Relaxed surfaces of MgNiSb (F-43m)

Miller indices refer to the conventional cell with roughly a = 6.0 Å. A slab's termination, or an adsorbate's site, needn't be the most stable one. Unless it was free, the lattice is the bulk crystal's, which may come from another functional.

A (111) slab (4 Mg, 4 Ni and 4 Sb atoms), relaxed in r2SCAN with the first 6 atoms held:
12
Lattice="4.2661 0 0 -2.133 3.6945 0 0 0 26.5113" pbc="T T F"
Sb 2.133 1.232 10.643
Ni 0 0 11.514
Mg 0 2.463 12.385
Sb 0 0 14.126
Ni 0 2.463 14.997
Mg 2.133 1.232 15.868
Sb 0 2.463 7.32
Ni 2.133 1.232 8.005
Mg 0 0 8.912
Sb 0 2.463 17.71
Ni 2.133 1.232 18.366
Mg 0 0 19.215

A (110) slab (7 Mg, 7 Ni and 7 Sb atoms), relaxed in r2SCAN:
21
Lattice="4.2661 0 0 0 6.0331 0 0 0 27.1182" pbc="T T F"
Sb 0 2.96 7.142
Mg 0 6.023 7.166
Ni 2.133 1.619 7.316
Sb 2.133 0.001 9.272
Mg 2.133 3.047 9.347
Ni 0 4.512 9.268
Ni 2.133 1.496 11.43
Sb 0 2.995 11.444
Mg 0 6.019 11.416
Mg 2.133 3.008 13.559
Ni 0 4.513 13.559
Sb 2.133 6.028 13.559
Ni 2.133 1.496 15.688
Sb 0 2.995 15.674
Mg 0 6.019 15.702
Sb 2.133 0.001 17.846
Mg 2.133 3.047 17.772
Ni 0 4.512 17.85
Ni 2.133 1.619 19.802
Sb 0 2.96 19.976
Mg 0 6.023 19.952

A (331) slab (10 Mg, 10 Ni and 10 Sb atoms), relaxed in r2SCAN with the first 12 atoms held:
30
Lattice="4.2661 0 0 2.133 9.2977 0 0 0 27.4689" pbc="T T F"
Sb 4.266 3.915 11.312
Ni 2.133 2.447 11.658
Mg 4.266 0.979 12.004
Sb 2.133 7.34 12.696
Ni 4.266 5.872 13.042
Mg 2.133 4.404 13.388
Sb 2.133 1.468 14.08
Ni 0 0 14.426
Mg 4.266 7.83 14.773
Sb 4.266 4.894 15.465
Ni 2.133 3.425 15.811
Mg 4.266 1.957 16.157
Sb 4.266 2.834 7.252
Ni 2.133 1.608 7.673
Mg 2.133 9.272 7.888
Sb 2.133 6.358 8.539
Ni 4.266 4.907 8.784
Mg 2.133 3.508 9.287
Sb 2.133 0.479 9.936
Ni 2.133 8.29 10.276
Mg 4.266 6.815 10.583
Sb 2.133 8.326 16.884
Ni 4.266 6.861 17.208
Mg 2.133 5.417 17.49
Sb 2.133 2.414 18.336
Ni 4.266 1.029 18.474
Mg 4.266 8.784 18.962
Sb 4.266 5.901 19.663
Ni 2.133 4.524 19.791
Mg 4.266 3.066 20.164

A (100) slab (10 Mg, 10 Ni and 10 Sb atoms), relaxed in r2SCAN:
30
Lattice="6.0331 0 0 0 6.0331 0 0 0 29.4028" pbc="T T F"
Ni 1.508 4.525 7.471
Mg 5.953 0.08 8.687
Mg 3.097 2.936 8.687
Sb 0.02 3.037 8.664
Sb 2.997 6.013 8.664
Ni 1.508 1.508 10.158
Ni 4.525 4.525 10.159
Sb 6.032 0.002 11.688
Mg 0.005 3.021 11.659
Sb 3.018 3.014 11.688
Mg 3.012 6.029 11.659
Ni 4.525 1.508 13.179
Ni 1.508 4.525 13.182
Sb 3.015 0 14.701
Mg 6.032 0 14.701
Sb 0.001 3.017 14.701
Mg 3.018 3.017 14.701
Ni 1.508 1.508 16.22
Ni 4.525 4.525 16.223
Mg 3.012 0.004 17.744
Mg 0.005 3.013 17.744
Sb 3.018 3.019 17.714
Sb 6.032 6.031 17.714
Ni 4.525 1.508 19.244
Ni 1.508 4.525 19.245
Sb 2.997 0.021 20.739
Sb 0.02 2.996 20.739
Mg 3.097 3.097 20.715
Mg 5.953 5.953 20.715
Ni 1.508 1.508 21.932
